Relaxed point defects in GaInN2 (Pna21)

Each is one defect in a periodic cell, named by the atoms that it adds and removes. Nearby atoms may have rearranged, and its site needn't be the most stable one. Unless it was free, the lattice is the bulk crystal's, which may come from another functional.

N in place of one In atom (Ga16In15N33, charge +2), loosely relaxed in r2SCAN+rVV10:
64
Lattice="-5.7866 -6.7247 5.4326 5.7866 -6.7247 5.4326 -5.7866 6.7247 5.4326" pbc="T T T"
N 0.58 -2.425 2.148
N -2.352 -0.961 2.21
Ga -0.453 -0.867 2.714
N -0.381 -0.767 4.659
N -3.503 -5.784 4.841
N -3.455 0.992 4.849
N 2.236 -5.793 4.904
N -0.711 -4.269 4.918
N -3.789 -2.432 4.924
Ga -5.38 -5.926 5.411
Ga 0.371 -5.892 5.434
Ga 3.328 -4.245 5.418
In 0.526 -2.546 5.448
Ga -2.376 2.553 5.397
In -5.274 4.157 5.421
Ga -2.598 -4.229 5.511
In -2.327 -0.703 5.452
Ga -5.253 0.92 5.512
N -4.902 -1.934 5.585
N -5.067 -2.163 6.932
N -2.464 2.632 7.348
N -5.368 -6.049 7.368
N 0.353 -6.033 7.414
N -2.556 -4.122 7.415
N 3.238 -4.063 7.366
N -5.393 0.811 7.414
N 0.536 -9.205 7.533
N 0.568 -2.432 7.608
N -2.316 -0.905 7.576
N -2.262 -7.677 7.672
In -6.292 -4.209 7.859
Ga -3.331 -9.266 8.13
Ga -0.375 -7.663 8.144
In 2.376 -5.861 8.118
In -0.532 -4.213 8.135
Ga -3.271 -2.49 8.075
Ga -6.263 -0.752 8.074
Ga 2.328 -9.196 8.154
In -3.413 -5.93 8.207
Ga -0.438 -0.847 8.156
In -3.385 0.885 8.181
In -6.348 2.579 8.183
N -3.312 -2.652 10.019
N -6.163 -0.771 10.019
N -3.277 -9.387 10.071
N -6.317 -4.324 10.11
N -9.05 -2.604 10.12
N -0.42 -0.807 10.102
N -0.603 -4.391 10.304
N -0.625 -11.122 10.401
N 0.016 -7.812 10.35
N -3.398 -5.862 10.37
Ga -5.324 -5.885 10.841
In -5.301 -2.575 10.82
In -2.299 -7.691 10.875
Ga -2.472 -4.215 10.882
In -2.422 -0.852 10.859
In -8.156 -0.814 10.879
N -5.441 -5.981 12.791
N -2.566 -4.04 12.868
N -2.316 -7.678 13.009
In -3.437 -5.897 13.533
Ga -3.347 -9.233 13.611
In -6.303 -4.213 13.73

N in place of one In atom (Ga16In15N33, charge -2), loosely relaxed in r2SCAN+rVV10:
64
Lattice="-5.7866 -6.7247 5.4326 5.7866 -6.7247 5.4326 -5.7866 6.7247 5.4326" pbc="T T T"
N 0.581 -2.429 2.163
Ga -0.447 -0.848 2.72
N -3.732 -2.413 4.606
N -0.384 -0.74 4.663
N -3.52 -5.719 4.846
N 2.166 -5.772 4.891
N -0.732 -4.194 4.912
N -3.413 0.995 4.891
N -5.103 -2.274 4.987
Ga -5.375 -5.929 5.418
Ga 3.284 -4.249 5.428
Ga -2.671 -4.065 5.429
In 0.527 -2.499 5.442
In -2.404 -0.833 5.439
Ga -2.359 2.538 5.441
In -5.254 4.083 5.429
Ga 0.32 -5.813 5.468
Ga -5.247 0.757 5.455
N -5.382 -6.025 7.371
N 0.36 -5.953 7.414
N -2.578 -4.054 7.375
N 3.247 -4.084 7.373
N -5.396 0.739 7.394
N -2.475 2.667 7.379
N 3.467 -7.641 7.585
N 0.582 -2.411 7.6
N -2.306 -0.914 7.613
N -2.3 -7.643 7.664
Ga 2.362 -9.187 8.035
In -6.273 -4.164 7.977
Ga -0.374 -7.623 8.055
In -0.565 -4.167 8.136
N -5.214 -2.386 8.144
Ga -3.329 -9.238 8.159
In -3.418 -5.865 8.202
In 2.375 -5.862 8.165
Ga -3.33 -2.47 8.204
Ga -6.242 -0.812 8.207
Ga -0.432 -0.828 8.178
In -3.379 0.882 8.167
In -6.305 2.527 8.184
N 0.036 -7.756 10.039
N -3.263 -9.352 10.102
N -9.027 -2.613 10.113
N -0.336 -0.857 10.119
N -0.804 -11.387 10.232
N -6.337 -4.385 10.222
N -3.135 -2.635 10.155
N -6.285 -0.63 10.157
N -0.554 -4.449 10.3
N -3.382 -5.862 10.371
In -5.274 -2.526 10.576
In -2.136 -7.67 10.823
In -2.358 -0.764 10.841
Ga -5.321 -5.893 10.877
Ga -2.41 -4.238 10.912
In -8.236 -0.776 10.915
N -5.412 -5.975 12.82
N -5.23 -2.434 12.793
N -2.513 -4.072 12.863
N -2.296 -7.676 12.989
In -3.407 -5.906 13.54
Ga -3.324 -9.23 13.595
In -6.252 -4.127 13.68

N in place of one In atom (Ga16In15N33, charge -4), loosely relaxed in r2SCAN+rVV10:
64
Lattice="-5.7866 -6.7247 5.4326 5.7866 -6.7247 5.4326 -5.7866 6.7247 5.4326" pbc="T T T"
N 0.561 -2.386 2.168
Ga -0.452 -0.788 2.732
N -3.124 -2.64 4.554
N -0.404 -0.686 4.669
N 2.253 -5.852 4.83
N -3.473 -5.761 4.78
N -0.56 -4.259 4.909
N -3.457 0.966 4.932
Ga -5.306 -5.883 5.398
Ga 0.417 -5.837 5.445
Ga -2.504 -4.166 5.406
In 0.523 -2.45 5.42
In -2.466 -0.893 5.407
Ga -5.347 0.883 5.426
Ga -2.396 2.523 5.407
In -5.276 4.227 5.442
Ga 3.247 -4.291 5.465
N -5.358 -6.004 7.341
N 0.379 -5.951 7.349
N 0.6 -9.101 7.423
N 3.12 -4.179 7.413
N -2.525 -4.11 7.376
N -5.426 0.785 7.387
N -2.496 2.643 7.36
N -2.34 -7.688 7.571
N 3.476 -7.651 7.578
N 0.568 -2.384 7.587
N -8.052 -1.029 7.594
N -2.295 -0.933 7.574
In -6.254 -4.048 7.804
Ga 2.428 -9.251 8.138
Ga -3.344 -9.247 8.144
Ga -0.426 -7.554 8.085
In -0.521 -4.192 8.146
Ga -0.438 -0.805 8.127
In -3.4 0.845 8.109
In 2.333 -5.941 8.216
Ga -3.284 -2.507 8.194
Ga -6.211 -0.781 8.24
In -6.329 2.574 8.193
In -3.39 -5.918 8.262
N -5.136 -2.307 8.251
N -0.385 -7.163 9.891
N -3.313 -9.441 10.061
N -9.072 -2.623 10.108
N -0.355 -0.727 10.069
N -0.718 -11.207 10.244
N -6.391 -4.316 10.194
N -3.106 -2.633 10.152
N -6.267 -0.619 10.177
N -0.535 -4.24 10.309
N -3.47 -5.789 10.369
In -5.245 -2.522 10.58
Ga -5.339 -5.817 10.822
Ga -2.418 -4.263 10.868
In -8.223 -0.801 10.873
In -2.348 -0.812 10.868
In -1.752 -8.22 10.954
N -0.489 -10.039 11.191
N -5.421 -5.955 12.791
N -2.5 -4.118 12.801
In -3.381 -5.954 13.435
Ga -3.351 -9.282 13.6
In -6.241 -4.098 13.571

N in place of one In atom (Ga16In15N33, charge +3, atomic moments summing to 0.7 μB), loosely relaxed in r2SCAN+rVV10:
64
Lattice="-5.7866 -6.7247 5.4326 5.7866 -6.7247 5.4326 -5.7866 6.7247 5.4326" pbc="T T T"
N 0.58 -2.409 2.143
N -2.351 -0.957 2.213
Ga -0.455 -0.864 2.717
N -0.384 -0.76 4.658
N -3.482 -5.776 4.848
N -3.461 0.99 4.843
N 2.259 -5.789 4.905
N -0.695 -4.262 4.911
N -3.798 -2.447 4.921
Ga 0.377 -5.88 5.431
Ga 3.266 -4.22 5.444
In -2.335 -0.704 5.445
Ga -2.407 2.555 5.41
In -5.273 4.165 5.417
Ga -5.31 -5.965 5.45
Ga -2.572 -4.223 5.515
In 0.519 -2.533 5.452
Ga -5.255 0.921 5.509
N -4.927 -1.972 5.575
N -5.093 -2.201 6.925
N -5.372 -6.019 7.384
N 0.36 -6.027 7.408
N -2.546 -4.121 7.414
N 3.274 -4.055 7.373
N -5.398 0.805 7.408
N -2.497 2.631 7.354
N 0.543 -9.19 7.534
N 0.572 -2.433 7.614
N -2.319 -0.908 7.57
N -2.259 -7.676 7.669
In -6.303 -4.229 8.009
Ga -3.337 -9.253 8.133
Ga -0.377 -7.651 8.145
In 2.375 -5.86 8.117
In -0.528 -4.212 8.139
Ga -3.269 -2.495 8.069
Ga -6.265 -0.757 8.067
Ga 2.337 -9.196 8.156
In -3.396 -5.924 8.208
Ga -0.441 -0.852 8.153
In -3.398 0.87 8.177
In -6.342 2.585 8.175
N -3.306 -2.65 10.015
N -6.149 -0.758 10.012
N -3.271 -9.368 10.079
N -9.052 -2.597 10.117
N -0.426 -0.767 10.104
N -6.324 -4.319 10.188
N -0.706 -11.278 10.258
N 0.004 -7.825 10.346
N -0.601 -4.381 10.307
N -3.399 -5.849 10.366
Ga -5.314 -5.898 10.848
In -5.285 -2.549 10.819
In -2.306 -7.661 10.881
Ga -2.469 -4.209 10.885
In -2.426 -0.862 10.871
In -8.136 -0.82 10.88
N -5.425 -6.001 12.791
N -2.565 -4.037 12.869
N -2.318 -7.674 13.011
In -3.423 -5.893 13.539
Ga -3.345 -9.224 13.612
In -6.301 -4.212 13.577

N in place of one In atom (Ga16In15N33, charge +1, atomic moments summing to 0.8 μB), loosely relaxed in r2SCAN+rVV10:
64
Lattice="-5.7866 -6.7247 5.4326 5.7866 -6.7247 5.4326 -5.7866 6.7247 5.4326" pbc="T T T"
N 0.576 -2.42 2.149
N -2.357 -0.969 2.212
Ga -0.455 -0.855 2.715
N -0.384 -0.759 4.661
N -3.504 -5.788 4.841
N 2.231 -5.796 4.899
N -0.724 -4.265 4.924
N -3.741 -2.432 4.925
N -3.439 1.002 4.858
Ga -5.381 -5.933 5.412
Ga 0.365 -5.892 5.439
Ga 3.319 -4.249 5.418
In 0.519 -2.539 5.445
In -2.354 -0.737 5.444
Ga -2.363 2.551 5.387
In -5.27 4.141 5.42
Ga -2.634 -4.197 5.5
Ga -5.251 0.873 5.498
N -4.953 -2.012 5.575
N -5.093 -2.206 6.984
N -2.46 2.641 7.345
N -5.378 -6.038 7.368
N 0.353 -6.036 7.422
N -2.564 -4.112 7.413
N 3.242 -4.069 7.365
N -5.394 0.819 7.415
N 0.536 -9.198 7.543
N 0.569 -2.43 7.608
N -2.308 -0.9 7.585
N -2.262 -7.671 7.672
In -6.252 -4.139 7.803
Ga -3.332 -9.26 8.129
In 2.385 -5.859 8.13
In -0.54 -4.213 8.133
Ga -3.298 -2.473 8.067
Ga -6.234 -0.77 8.059
Ga 2.323 -9.204 8.194
Ga -0.376 -7.662 8.191
In -3.42 -5.922 8.204
Ga -0.44 -0.844 8.157
In -3.385 0.888 8.169
In -6.346 2.577 8.185
N -3.311 -2.653 10.021
N -6.161 -0.77 10.017
N -3.285 -9.389 10.072
N -6.308 -4.315 10.095
N -9.046 -2.6 10.117
N -0.416 -0.815 10.106
N -0.595 -4.403 10.303
N -0.634 -11.132 10.395
N 0.005 -7.764 10.351
N -3.395 -5.863 10.37
Ga -5.328 -5.878 10.834
In -5.299 -2.573 10.829
In -2.271 -7.695 10.861
Ga -2.466 -4.217 10.881
In -2.422 -0.855 10.862
In -8.152 -0.811 10.88
N -5.433 -5.979 12.79
N -2.566 -4.037 12.868
N -2.305 -7.68 13.004
In -3.427 -5.902 13.53
Ga -3.34 -9.235 13.606
In -6.299 -4.211 13.729

N in place of one In atom (Ga16In15N33, charge -1, atomic moments summing to 0.7 μB), loosely relaxed in r2SCAN+rVV10:
64
Lattice="-5.7866 -6.7247 5.4326 5.7866 -6.7247 5.4326 -5.7866 6.7247 5.4326" pbc="T T T"
N 0.575 -2.431 2.144
Ga -0.449 -0.856 2.709
N -3.686 -2.401 4.629
N -0.385 -0.761 4.656
N -3.521 -5.739 4.846
N 2.209 -5.775 4.882
N -0.722 -4.2 4.906
N -3.427 0.992 4.875
N -4.983 -2.112 5.194
Ga -5.391 -5.879 5.403
Ga 3.333 -4.24 5.406
Ga -2.657 -4.106 5.43
In -2.38 -0.788 5.424
Ga -2.378 2.536 5.435
In -5.271 4.127 5.408
Ga 0.34 -5.816 5.465
In 0.534 -2.513 5.451
Ga -5.248 0.797 5.458
N -5.394 -6.027 7.361
N 0.359 -5.965 7.412
N -2.581 -4.065 7.368
N 3.245 -4.09 7.357
N -5.416 0.73 7.389
N -2.505 2.641 7.374
N 3.456 -7.652 7.604
N 0.571 -2.425 7.614
N -2.322 -0.939 7.58
N -2.295 -7.657 7.675
Ga 2.347 -9.198 8.045
In -6.286 -4.178 7.999
Ga -0.366 -7.642 8.053
In 2.372 -5.859 8.147
In -0.573 -4.184 8.137
Ga -3.339 -9.249 8.153
In -3.426 -5.877 8.186
Ga -3.346 -2.49 8.198
N -5.228 -2.403 8.191
Ga -6.252 -0.825 8.209
Ga -0.451 -0.842 8.164
In -3.403 0.853 8.156
In -6.312 2.531 8.174
N -3.272 -9.363 10.093
N 0.047 -7.727 10.051
N -3.134 -2.65 10.148
N -9.036 -2.609 10.108
N -0.372 -0.801 10.106
N -6.351 -4.399 10.236
N -6.277 -0.624 10.156
N -0.678 -11.17 10.26
N -0.56 -4.432 10.303
N -3.379 -5.87 10.356
In -5.277 -2.535 10.573
In -2.156 -7.688 10.818
Ga -5.316 -5.906 10.866
Ga -2.418 -4.245 10.918
In -8.223 -0.783 10.92
In -2.381 -0.799 10.864
N -5.413 -6.003 12.807
N -5.237 -2.454 12.797
N -2.526 -4.081 12.872
N -2.3 -7.684 12.98
In -3.414 -5.92 13.545
Ga -3.326 -9.238 13.586
In -6.275 -4.169 13.618

N in place of one In atom (Ga16In15N33, charge -3, atomic moments summing to 0.7 μB), loosely relaxed in r2SCAN+rVV10:
64
Lattice="-5.7866 -6.7247 5.4326 5.7866 -6.7247 5.4326 -5.7866 6.7247 5.4326" pbc="T T T"
N 0.563 -2.383 2.146
Ga -0.452 -0.803 2.732
N -3.259 -2.674 4.601
N -0.419 -0.701 4.672
N -3.456 -5.787 4.818
N 2.291 -5.843 4.819
N -0.566 -4.261 4.893
N -3.438 0.957 4.916
Ga -5.284 -5.897 5.428
Ga 0.429 -5.837 5.437
Ga 3.195 -4.252 5.445
Ga -2.495 -4.179 5.407
In 0.492 -2.463 5.429
In -2.49 -0.926 5.39
Ga -5.327 0.85 5.409
Ga -2.383 2.508 5.404
In -5.265 4.214 5.418
N 0.606 -9.091 7.399
N -5.368 -5.991 7.365
N 0.397 -5.943 7.351
N 3.164 -4.153 7.388
N -2.515 -4.117 7.377
N -5.416 0.78 7.371
N -2.499 2.64 7.356
N -2.325 -7.687 7.59
N 3.475 -7.665 7.593
N 0.577 -2.377 7.595
N -8.071 -0.994 7.58
N -2.288 -0.948 7.563
In -6.257 -4.067 7.894
Ga -3.353 -9.249 8.128
Ga -0.405 -7.554 8.101
In -0.512 -4.187 8.142
Ga -0.442 -0.798 8.135
In -3.393 0.825 8.083
Ga 2.417 -9.26 8.153
In -3.387 -5.91 8.225
In 2.354 -5.927 8.202
Ga -3.278 -2.515 8.182
N -5.136 -2.32 8.232
Ga -6.215 -0.791 8.195
In -6.311 2.564 8.171
N -0.304 -7.306 9.949
N -3.338 -9.408 10.058
N -3.097 -2.669 10.139
N -9.048 -2.634 10.099
N -0.36 -0.713 10.08
N -6.246 -0.615 10.147
N -6.354 -4.335 10.202
N -0.634 -11.108 10.296
N -0.523 -4.272 10.301
N -3.409 -5.886 10.38
In -5.231 -2.506 10.576
Ga -5.332 -5.857 10.846
In -2.058 -7.856 10.852
Ga -2.392 -4.28 10.886
In -8.187 -0.821 10.881
In -2.352 -0.842 10.88
N -0.598 -10.03 11.19
N -5.419 -5.934 12.815
N -2.499 -4.12 12.815
In -3.389 -5.933 13.502
Ga -3.336 -9.257 13.588
In -6.255 -4.068 13.558

Ga in place of one N atom (Ga17In16N31, charge +2), loosely relaxed in r2SCAN+rVV10:
64
Lattice="-5.7866 -6.7247 5.4326 5.7866 -6.7247 5.4326 -5.7866 6.7247 5.4326" pbc="T T T"
N 0.551 -2.42 2.184
Ga -0.455 -0.813 2.733
N -3.089 -2.69 4.529
N -0.382 -0.74 4.667
N -3.492 -5.767 4.909
N 2.314 -5.778 4.914
N -0.543 -4.36 4.87
N -3.473 0.921 4.889
Ga -2.406 -4.24 5.423
In 0.497 -2.542 5.416
In -2.37 -0.87 5.412
Ga -5.347 0.83 5.382
Ga -2.478 2.508 5.416
Ga -5.361 -5.864 5.471
Ga 0.463 -5.882 5.488
Ga 3.335 -4.193 5.464
In -5.282 4.178 5.461
Ga -4.768 -1.411 6.952
N 0.423 -6.016 7.411
N -5.456 -5.897 7.417
N -2.469 -4.142 7.384
N 3.269 -4.076 7.4
N -5.424 0.503 7.413
N -2.607 2.635 7.359
N -2.361 -7.676 7.628
N 3.493 -7.657 7.554
N 0.525 -2.451 7.58
N -2.311 -0.937 7.644
N 0.584 -9.179 7.706
Ga 2.568 -9.26 8.05
Ga -0.492 -7.543 8.116
Ga -3.37 -9.238 8.193
In -3.454 -5.897 8.163
In 2.431 -5.897 8.154
In -0.453 -4.255 8.169
In -6.294 -4.001 8.172
Ga -0.394 -0.862 8.188
In -3.398 0.878 8.226
In -6.301 2.495 8.16
Ga -3.003 -2.61 8.312
Ga -6.573 -0.871 8.443
N -3.286 -9.364 10.122
N -0.439 -7.449 10.072
N -9.088 -2.643 10.099
N -0.345 -0.743 10.12
N -0.623 -11.09 10.231
In 0.586 -9.37 10.218
N -3.256 -2.644 10.178
N -3.483 -5.792 10.308
N -0.572 -4.329 10.334
N -6.225 -0.746 10.285
N -6.373 -4.307 10.36
Ga -5.349 -5.895 10.847
In -2.407 -7.571 10.88
Ga -2.437 -4.28 10.882
In -5.276 -2.555 10.931
In -8.276 -0.851 10.937
In -2.341 -0.798 10.86
N -5.439 -6.029 12.787
N -2.477 -4.166 12.792
N -2.479 -7.651 13.049
In -6.4 -4.281 13.468
Ga -3.413 -9.266 13.597
In -3.493 -5.848 13.618

Ga in place of one N atom (Ga17In16N31, charge +4), loosely relaxed in r2SCAN+rVV10:
64
Lattice="-5.7866 -6.7247 5.4326 5.7866 -6.7247 5.4326 -5.7866 6.7247 5.4326" pbc="T T T"
N 0.534 -2.182 2.119
N -2.272 -0.896 2.173
Ga -0.802 -1.3 3.282
N -3.226 -2.568 4.659
N -3.387 -5.739 4.771
N -0.544 -4.262 4.85
N 2.336 -5.759 4.918
N -3.478 0.97 4.873
N -0.412 -0.784 5.002
In -5.202 4.048 5.277
Ga 0.452 -5.862 5.423
Ga -2.42 -4.167 5.403
Ga 3.366 -4.199 5.43
In -5.251 -2.507 5.421
Ga -5.341 0.829 5.432
Ga -2.454 2.518 5.421
In 0.595 -2.608 5.607
In -2.498 -0.779 5.608
Ga -5.57 -6.966 6.768
N 0.385 -5.954 7.358
N -2.538 -4.079 7.355
N 3.338 -4.11 7.38
N -5.385 0.734 7.375
N -2.631 2.691 7.351
N 0.579 -9.044 7.522
N -2.353 -7.602 7.607
N -5.188 -2.434 7.589
N -2.318 -0.909 7.744
N 0.606 -2.442 7.758
Ga -0.44 -7.502 8.142
Ga -6.216 -0.85 8.143
Ga -0.446 -0.883 8.132
In -6.273 2.511 8.119
Ga -3.366 -9.167 8.178
Ga 2.39 -9.237 8.153
In 2.357 -5.859 8.153
In -3.401 -5.82 8.211
In -6.274 -4.189 8.177
In -0.557 -4.238 8.154
Ga -3.335 -2.517 8.179
In -3.421 0.897 8.207
N -3.291 -9.36 10.102
N -0.354 -7.454 10.075
N -8.984 -2.598 10.106
N -3.257 -2.635 10.105
N -6.156 -0.701 10.073
N -0.594 -10.933 10.188
N -0.603 -4.35 10.312
N -0.3 -0.679 10.337
N -3.493 -5.78 10.375
N -6.345 -4.343 10.352
In -2.342 -7.581 10.804
In -5.27 -2.494 10.801
In -2.441 -0.835 10.831
Ga -2.449 -4.186 10.883
In -8.132 -0.791 10.865
Ga -5.329 -5.864 11.006
N -2.476 -4.021 12.811
N -2.267 -7.711 12.957
N -5.385 -5.921 13.076
In -3.21 -5.898 13.441
In -6.419 -3.986 13.436
Ga -3.252 -9.238 13.607
Ga -5.25 -5.675 15.367

Ga in place of one N atom (Ga17In16N31, charge -2), loosely relaxed in r2SCAN+rVV10:
64
Lattice="-5.7866 -6.7247 5.4326 5.7866 -6.7247 5.4326 -5.7866 6.7247 5.4326" pbc="T T T"
N 0.581 -2.406 2.169
Ga -0.448 -0.88 2.742
N -3.216 -2.655 4.546
N -0.377 -0.747 4.678
N 2.299 -5.795 4.85
N -3.483 -5.732 4.934
N -0.548 -4.271 4.892
N -3.485 0.899 4.912
In -5.302 -2.588 5.197
Ga -5.365 -5.844 5.443
Ga 3.334 -4.227 5.413
In -5.266 4.179 5.45
Ga 0.449 -5.848 5.459
Ga -2.421 -4.178 5.456
In 0.539 -2.511 5.47
In -2.393 -0.897 5.455
Ga -5.363 0.809 5.451
Ga -2.497 2.485 5.476
N -5.432 -6.084 7.364
N 0.415 -6.019 7.375
N 3.16 -4.155 7.359
N -2.329 -4.146 7.392
N -5.479 0.867 7.386
N -2.621 2.609 7.403
N 0.552 -9.137 7.473
N -2.374 -7.667 7.609
N 3.482 -7.669 7.586
Ga -5.162 -2.388 7.608
N 0.61 -2.411 7.619
N -2.151 -0.89 7.601
Ga 2.428 -9.235 8.052
Ga -0.481 -7.572 8.065
In -3.441 -5.823 8.122
In -3.471 0.745 8.126
Ga -3.358 -9.24 8.188
In 2.364 -5.947 8.186
In -6.419 -4.357 8.215
In -0.391 -4.231 8.174
Ga -3.037 -2.527 8.227
Ga -0.339 -0.811 8.179
Ga -6.408 -0.651 8.218
In -6.324 2.61 8.184
N -0.407 -7.422 9.99
N -0.646 -11.118 10.14
N -3.261 -9.342 10.126
N -9.054 -2.653 10.098
N -0.316 -0.741 10.114
N -3.134 -2.613 10.197
N -6.264 -0.634 10.186
N -3.463 -5.769 10.287
N -0.545 -4.323 10.313
N -6.416 -4.377 10.442
In -5.266 -2.516 10.636
In -2.346 -7.544 10.877
Ga -5.32 -5.905 10.884
Ga -2.409 -4.238 10.89
In -8.234 -0.83 10.9
In -2.323 -0.782 10.87
N -5.369 -5.972 12.809
N -2.506 -4.098 12.81
N -2.467 -7.572 13.041
In -6.362 -4.198 13.421
Ga -3.306 -9.239 13.584
In -3.45 -5.802 13.644

Ga in place of one N atom (Ga17In16N31, charge +3, atomic moments summing to 0.7 μB), loosely relaxed in r2SCAN+rVV10:
64
Lattice="-5.7866 -6.7247 5.4326 5.7866 -6.7247 5.4326 -5.7866 6.7247 5.4326" pbc="T T T"
N 0.539 -2.206 2.108
Ga -0.71 -0.987 3.076
N -3.416 -5.744 4.74
N -3.282 -2.605 4.693
N 2.328 -5.776 4.912
N -0.566 -4.277 4.876
N -0.409 -0.739 4.902
N -3.489 0.969 4.888
In -5.229 4.017 5.278
Ga 0.449 -5.864 5.433
Ga -2.448 -4.185 5.416
Ga 3.34 -4.209 5.439
Ga -2.463 2.519 5.431
In 0.539 -2.566 5.545
In -5.278 -2.532 5.472
In -2.478 -0.809 5.535
Ga -5.348 0.822 5.46
Ga -5.036 -7.027 6.588
N 0.372 -5.963 7.367
N -2.545 -4.08 7.368
N 3.333 -4.107 7.387
N -5.413 0.748 7.403
N -2.654 2.677 7.361
N 0.585 -9.06 7.531
N -2.314 -7.621 7.648
N -5.213 -2.452 7.637
N 3.408 -7.639 7.652
N 0.598 -2.438 7.706
N -2.32 -0.922 7.68
In -0.555 -4.228 8.128
Ga -3.365 -9.182 8.191
Ga 2.391 -9.238 8.192
Ga -0.414 -7.521 8.17
In 2.337 -5.84 8.165
In -6.26 -4.292 8.194
Ga -3.342 -2.505 8.181
Ga -6.23 -0.855 8.16
Ga -0.462 -0.899 8.156
In -3.427 0.863 8.2
In -6.278 2.56 8.155
In -3.374 -5.804 8.277
N -3.312 -9.363 10.113
N -0.35 -7.468 10.106
N -9.007 -2.607 10.1
N -3.234 -2.603 10.112
N -6.174 -0.7 10.092
N -0.629 -10.927 10.171
N -0.617 -4.372 10.291
N -0.313 -0.702 10.273
N -3.491 -5.773 10.432
N -6.351 -4.316 10.41
In -2.345 -7.595 10.816
In -5.251 -2.483 10.806
Ga -2.449 -4.164 10.898
In -8.139 -0.802 10.882
In -2.394 -0.815 10.916
Ga -5.349 -5.855 11.022
N -2.473 -4.009 12.823
N -2.277 -7.712 12.967
N -5.403 -5.925 13.082
In -3.219 -5.892 13.416
In -6.435 -3.977 13.413
Ga -3.265 -9.243 13.595
Ga -5.301 -5.669 15.321

Ga in place of one N atom (Ga17In16N31, charge +1, atomic moments summing to 0.7 μB), loosely relaxed in r2SCAN+rVV10:
64
Lattice="-5.7866 -6.7247 5.4326 5.7866 -6.7247 5.4326 -5.7866 6.7247 5.4326" pbc="T T T"
N 0.555 -2.418 2.182
Ga -0.451 -0.811 2.737
N -3.121 -2.671 4.536
N -0.378 -0.731 4.668
N 2.309 -5.792 4.874
N -3.484 -5.747 4.919
N -0.539 -4.342 4.852
N -3.473 0.896 4.905
Ga -2.4 -4.213 5.432
Ga 3.328 -4.211 5.438
In 0.5 -2.532 5.424
Ga -5.345 0.759 5.415
Ga -2.482 2.494 5.426
Ga 0.466 -5.865 5.478
Ga -5.357 -5.844 5.47
In -2.373 -0.887 5.458
In -5.275 4.168 5.459
Ga -4.99 -1.82 7.242
N 0.424 -6.008 7.394
N -5.449 -5.893 7.418
N -2.422 -4.125 7.39
N 3.223 -4.102 7.378
N -5.429 0.431 7.402
N -2.626 2.619 7.365
N 3.5 -7.652 7.549
N 0.586 -9.166 7.638
N -2.375 -7.674 7.626
N 0.54 -2.448 7.587
N -2.162 -0.885 7.63
Ga 2.548 -9.247 8.057
Ga -0.488 -7.549 8.075
In -6.273 2.482 8.141
Ga -3.371 -9.245 8.195
In -3.437 -5.859 8.157
In 2.412 -5.919 8.169
In -0.439 -4.252 8.195
In -6.364 -4.038 8.172
Ga -0.328 -0.823 8.186
In -3.401 0.795 8.17
Ga -2.978 -2.523 8.256
Ga -6.653 -0.775 8.455
N -0.454 -7.434 10.002
N -3.283 -9.36 10.125
N -9.076 -2.654 10.089
N -0.307 -0.739 10.128
N -0.632 -11.098 10.2
N -3.205 -2.636 10.163
In 0.553 -9.328 10.326
N -3.473 -5.779 10.301
N -6.253 -0.72 10.292
N -0.542 -4.355 10.362
N -6.378 -4.303 10.352
Ga -5.339 -5.884 10.844
In -2.32 -0.792 10.849
In -2.392 -7.562 10.87
Ga -2.419 -4.265 10.878
In -5.247 -2.537 10.863
In -8.299 -0.851 10.944
N -5.408 -5.974 12.78
N -2.456 -4.14 12.793
N -2.538 -7.615 13.043
In -6.4 -4.243 13.459
Ga -3.409 -9.269 13.585
In -3.496 -5.792 13.627

Ga in place of one N atom (Ga17In16N31, charge -1, atomic moments summing to 0.7 μB), loosely relaxed in r2SCAN+rVV10:
64
Lattice="-5.7866 -6.7247 5.4326 5.7866 -6.7247 5.4326 -5.7866 6.7247 5.4326" pbc="T T T"
N 0.579 -2.403 2.161
Ga -0.446 -0.866 2.739
N -3.211 -2.653 4.547
N -0.371 -0.747 4.674
N 2.296 -5.797 4.852
N -3.475 -5.743 4.93
N -0.553 -4.287 4.887
N -3.485 0.9 4.91
In -5.299 -2.594 5.152
Ga -5.362 -5.847 5.44
Ga -2.426 -4.178 5.448
Ga 3.329 -4.228 5.409
In -2.385 -0.89 5.442
Ga -5.359 0.799 5.441
In -5.266 4.175 5.44
Ga 0.452 -5.851 5.461
In 0.532 -2.518 5.464
Ga -2.496 2.486 5.472
N -5.436 -6.038 7.376
N 0.382 -6.012 7.375
N 3.138 -4.162 7.353
N -2.394 -4.097 7.394
N -5.466 0.802 7.392
N -2.612 2.621 7.396
N 0.562 -9.141 7.493
N -2.374 -7.662 7.611
N 3.482 -7.662 7.591
Ga -5.144 -2.394 7.573
N 0.595 -2.415 7.616
N -2.136 -0.856 7.59
Ga 2.446 -9.24 8.056
Ga -0.484 -7.577 8.069
In -3.437 -5.826 8.129
In -3.445 0.771 8.132
Ga -3.359 -9.236 8.186
In 2.338 -5.952 8.184
In -6.474 -4.337 8.226
In -0.429 -4.225 8.171
Ga -0.329 -0.803 8.181
In -6.306 2.598 8.176
Ga -3.009 -2.451 8.254
Ga -6.438 -0.619 8.279
N -0.408 -7.43 9.995
N -0.648 -11.123 10.142
N -3.268 -9.347 10.122
N -9.053 -2.655 10.093
N -0.318 -0.743 10.117
N -3.136 -2.612 10.198
N -6.248 -0.664 10.195
N -3.46 -5.767 10.289
N -0.543 -4.332 10.316
N -6.409 -4.376 10.435
In -5.253 -2.535 10.682
In -2.355 -7.549 10.857
Ga -5.315 -5.91 10.881
Ga -2.403 -4.241 10.891
In -8.239 -0.842 10.907
In -2.32 -0.775 10.883
N -5.346 -5.976 12.807
N -2.489 -4.106 12.81
N -2.433 -7.61 13.031
In -6.354 -4.21 13.423
Ga -3.328 -9.255 13.583
In -3.432 -5.813 13.639
